Relaxed structures from a DFT study of Ni substituting for Al at the asymmetric 52.2° grain boundary (3 -4 0)/(2 -11 10) (Σ75) in CsCl-type NiAl

They can include metastable forms and reference structures, such as a clean host or a free molecule. Learned potentials proposed many of the starting structures, and made any amorphous part.

A form of the boundary (Al147Ni163), relaxed in r2SCAN:
310
Lattice="8.5913 0 -0.0017 -2.8638 14.3188 0.0108 1.5207 -5.665 29.8647" pbc="T T T"
Al 0 0 0
Al 2.867 0.003 0.016
Ni -1.421 12.317 0.2
Ni 1.436 12.31 0.187
Ni 4.3 12.316 0.201
Al 0.014 10.312 0.575
Al 2.879 10.31 0.557
Al 5.72 10.313 0.563
Ni -1.433 8.297 0.915
Ni 1.424 8.303 0.898
Ni 4.3 8.301 0.894
Al -0.016 6.296 1.128
Al 2.853 6.302 1.136
Al 5.722 6.301 1.137
Ni 1.428 4.292 1.438
Ni 7.138 4.283 1.407
Ni 4.292 4.302 1.452
Al -0.004 2.296 1.806
Al 2.87 2.302 1.821
Al 5.725 2.296 1.832
Ni 1.443 0.31 2.058
Ni 4.324 0.294 2.055
Ni 7.156 0.303 2.055
Al 0.009 12.609 2.215
Al 2.886 12.597 2.209
Al 5.761 12.608 2.224
Ni -1.462 10.589 2.534
Ni 1.485 10.597 2.54
Ni 4.312 10.591 2.592
Al -0.017 8.605 2.913
Al 2.833 8.606 2.869
Al 5.731 8.609 2.912
Ni 1.378 6.598 3.13
Ni 4.272 6.617 3.139
Ni 7.14 6.597 3.136
Al -0.052 4.575 3.373
Al 2.863 4.586 3.419
Al 5.695 4.6 3.416
Ni 1.418 2.593 3.866
Ni 4.327 2.625 3.911
Ni 7.163 2.586 3.87
Al 0.005 0.612 4.084
Al 2.926 0.627 4.061
Ni 1.451 12.862 4.144
Ni 4.374 12.9 4.132
Al 5.759 0.554 4.163
Ni -1.389 12.948 4.244
Al 0.014 10.892 4.392
Al 2.997 10.935 4.618
Al 5.749 10.886 4.609
Ni 4.222 8.851 4.845
Ni 1.408 8.928 4.94
Ni -1.441 8.987 5.032
Al 2.744 6.919 5.108
Al 5.709 6.962 5.146
Ni 1.369 4.854 5.231
Al -0.079 6.907 5.187
Ni 7.087 4.908 5.281
Ni 4.245 4.915 5.416
Al 5.839 2.964 5.946
Ni 1.453 0.818 6.033
Al 2.831 2.85 5.959
Al 0.007 2.961 6.021
Ni 4.432 1.094 6.147
Ni 2.922 13.153 6.117
Al 3.125 -0.976 6.226
Ni 7.246 0.897 6.186
Ni 1.429 11.139 6.222
Al 5.652 13.07 6.19
Ni -1.137 11.36 6.335
Ni 4.025 7.058 7.042
Al 5.286 9.111 6.992
Ni 1.273 7.33 7.135
Ni 2.781 9.271 7.091
Al 2.461 5.198 7.23
Ni -0.134 5.302 7.196
Ni 7.164 7.551 7.211
Al 0.056 9.474 7.172
Al 5.747 5.449 7.291
Al 3.458 11.498 7.717
Ni 5.829 11.14 7.937
Ni 1.513 -1.219 8.047
Al 5.306 -0.036 8.14
Ni 7.55 -0.763 8.228
Ni 2.986 0.74 8.214
Al 0.53 1.114 8.248
Ni 1.032 12.26 8.172
Al 4.438 2.716 8.442
Ni 6.777 1.878 8.489
Ni 2.043 3.172 8.545
Al -0.249 3.729 8.87
Ni 3.821 5.198 9.05
Al 2.813 7.705 9.102
Ni 6.097 4.321 9.202
Ni 1.281 5.775 9.201
Al -1.052 6.356 9.217
Ni 5.291 7.209 9.172
Ni 0.348 8.341 9.329
Al 6.616 9.202 9.343
Ni 4.16 9.821 9.44
Al 1.707 10.382 9.486
Ni -0.71 11.257 9.671
Ni 5.812 -1.752 9.971
Al 5.44 12.009 9.971
Al 3.437 -0.954 10.095
Ni 1.111 -0.305 10.248
Al 7.318 0.26 10.343
Ni 4.946 0.96 10.351
Al 2.633 1.63 10.447
Ni 0.307 2.191 10.604
Al 6.516 2.773 10.818
Ni 4.161 3.542 10.836
Al 1.799 4.197 10.841
Ni -0.638 4.808 11.056
Al 5.516 5.607 11.066
Ni 3.13 6.251 11.152
Al 0.765 6.889 11.263
Ni 6.971 7.607 11.275
Al 4.595 8.258 11.321
Ni 2.223 8.879 11.335
Al -0.183 9.595 11.464
Ni 6.003 10.278 11.601
Al 3.587 10.909 11.712
Ni 1.202 11.597 11.76
Al 1.679 -2.04 11.943
Ni 7.859 -1.385 12.151
Al 5.476 -0.725 12.188
Ni 3.115 -0.022 12.294
Al 0.743 0.601 12.435
Ni 6.966 1.212 12.585
Al 4.585 1.93 12.616
Ni 2.216 2.603 12.677
Al -0.174 3.225 12.816
Ni 6.035 3.95 12.898
Al 3.632 4.623 12.965
Ni 1.216 5.245 13.038
Al 7.429 5.98 13.132
Ni 5.037 6.664 13.202
Al 2.648 7.318 13.281
Ni 0.242 8.012 13.353
Al 6.466 8.674 13.453
Ni 4.083 9.327 13.563
Al 1.705 9.98 13.612
Ni -0.669 10.666 13.707
Al 5.524 11.304 13.887
Ni 5.994 -2.365 13.999
Al 3.623 -1.686 14.071
Ni 1.252 -1.033 14.201
Al 7.443 -0.387 14.36
Ni 5.059 0.293 14.42
Al 2.685 0.976 14.509
Ni 0.305 1.62 14.611
Al 6.496 2.307 14.716
Ni 4.123 2.992 14.779
Al 1.724 3.646 14.859
Ni 7.917 4.338 14.944
Al 5.524 5.008 15.015
Ni 3.125 5.662 15.095
Al 0.752 6.347 15.157
Ni 6.943 7.033 15.263
Al 4.563 7.678 15.365
Ni 2.189 8.36 15.454
Al -0.195 9.041 15.514
Ni 5.996 9.687 15.673
Al 3.626 10.34 15.803
Ni 1.255 11.019 15.874
Al 1.724 -2.65 15.987
Ni 7.917 -2.012 16.167
Al 5.543 -1.326 16.262
Ni 3.165 -0.673 16.311
Al 0.782 -0.02 16.421
Ni 7.006 0.642 16.52
Al 4.6 1.336 16.593
Ni 2.211 1.99 16.672
Al -0.181 2.674 16.742
Ni 6.032 3.409 16.836
Al 3.617 4.031 16.909
Ni 1.213 4.704 16.976
Al 7.422 5.429 17.058
Ni 5.032 6.051 17.197
Al 2.663 6.724 17.258
Ni 0.282 7.442 17.289
Al 6.505 8.053 17.439
Ni 4.133 8.676 17.579
Al 1.773 9.379 17.686
Ni -0.61 10.039 17.723
Al 5.57 10.694 17.931
Ni 6.046 -2.943 18.114
Al 3.661 -2.255 18.161
Ni 1.245 -1.625 18.273
Al 7.431 -0.941 18.41
Ni 5.025 -0.225 18.539
Al 2.653 0.396 18.552
Ni 0.278 1.047 18.598
Al 6.483 1.765 18.611
Ni 4.118 2.403 18.722
Al 1.733 3.047 18.807
Ni 7.886 3.845 18.818
Al 5.449 4.457 19.033
Ni 3.087 5.112 19.037
Al 0.732 5.881 19.056
Ni 6.941 6.463 19.269
Al 4.615 7.024 19.427
Ni 2.302 7.694 19.523
Al -0.07 8.394 19.53
Ni 6.137 8.959 19.626
Al 3.811 9.608 19.779
Al 1.808 -3.355 19.903
Ni 1.436 10.406 19.902
Ni 7.958 -2.603 20.203
Al 5.542 -1.729 20.387
Ni 3.088 -1.168 20.433
Al 0.632 -0.548 20.531
Ni 6.9 0.313 20.545
Ni 1.957 1.445 20.702
Al 8.3 2.298 20.657
Ni 5.967 2.879 20.673
Ni 1.152 4.332 20.671
Al 4.435 0.949 20.772
Ni 3.427 3.456 20.824
Al 7.497 4.924 21.004
Ni 5.205 5.482 21.328
Al 2.81 5.938 21.432
Ni 0.471 6.776 21.385
Al 6.719 7.54 21.626
Ni -0.302 9.417 21.645
Ni 6.217 -3.607 21.701
Ni 4.262 7.914 21.66
Al 1.943 8.69 21.733
Ni 5.735 9.873 21.827
Ni 1.42 -2.486 21.937
Al 3.791 -2.844 22.157
Al 1.501 3.205 22.583
Al 4.787 3.456 22.643
Al 7.192 -0.821 22.702
Ni 0.084 1.103 22.663
Ni 5.975 1.324 22.739
Ni 7.383 3.351 22.678
Ni 4.467 -0.617 22.783
Ni 3.223 1.596 22.832
Al 1.962 -0.457 22.882
Ni 8.386 -2.706 23.539
Al 4.124 9.629 23.648
Al 1.597 -4.416 23.684
Ni 5.819 -2.486 23.652
Ni 2.817 7.56 23.727
Ni 0.002 7.757 23.688
Ni 4.326 -4.499 23.757
Ni 5.796 7.835 23.841
Al 1.409 5.69 23.928
Al 7.241 5.693 23.853
Al 4.418 5.804 23.915
Ni 3.003 3.738 24.458
Ni 0.161 3.746 24.592
Ni 5.879 3.8 24.643
Al 1.539 1.692 24.728
Al 7.328 1.746 24.686
Ni 8.689 -0.333 24.842
Al 4.505 1.735 24.765
Ni 5.84 -0.274 24.934
Ni 3.026 -0.197 25.029
Al 4.251 -2.281 25.256
Al 1.499 -2.233 25.265
Al 7.234 -2.238 25.482
Ni 8.637 -4.294 25.629
Ni 2.874 -4.246 25.742
Ni 5.797 -4.208 25.729
Al 1.489 8.099 25.711
Al 4.323 8.027 25.813
Al 7.243 8.042 25.79
Ni 2.921 6.028 25.963
Ni 0.086 6.068 26.004
Ni 5.83 6.061 26.008
Al 1.553 4.053 26.458
Al 4.385 4.067 26.454
Al 7.301 4.079 26.5
Ni 2.976 2.036 26.735
Ni 0.108 2.057 26.737
Ni 5.871 2.056 26.744
Al 1.517 0.045 26.962
Al 4.415 0.048 27.005
Al 7.265 0.049 26.961
Ni 2.936 -1.937 27.281
Ni 5.763 -1.943 27.334
Ni 8.71 -1.935 27.34
Al 1.487 -3.954 27.649
Al 7.239 -3.955 27.659
Al 4.362 -3.943 27.665
Ni 5.805 8.344 27.816
Ni 0.092 8.35 27.819
Ni 2.925 8.36 27.819
Al 1.524 6.358 28.042
Al 4.378 6.352 28.053
Al 7.252 6.358 28.068
Ni 2.956 4.352 28.422
Ni 5.82 4.362 28.436
Ni 0.111 4.371 28.467
Al 1.526 2.353 28.737
Al 4.396 2.351 28.738
Al 7.265 2.357 28.745
Ni 2.948 0.352 28.98
Ni 5.824 0.35 28.976
Ni 8.681 0.357 28.959
Al 1.528 -1.659 29.311
Al 4.369 -1.656 29.317
Al 7.234 -1.658 29.299
Ni 2.948 -3.662 29.673
Ni 5.812 -3.656 29.686
Ni 8.67 -3.663 29.674
Al 4.381 8.651 29.857
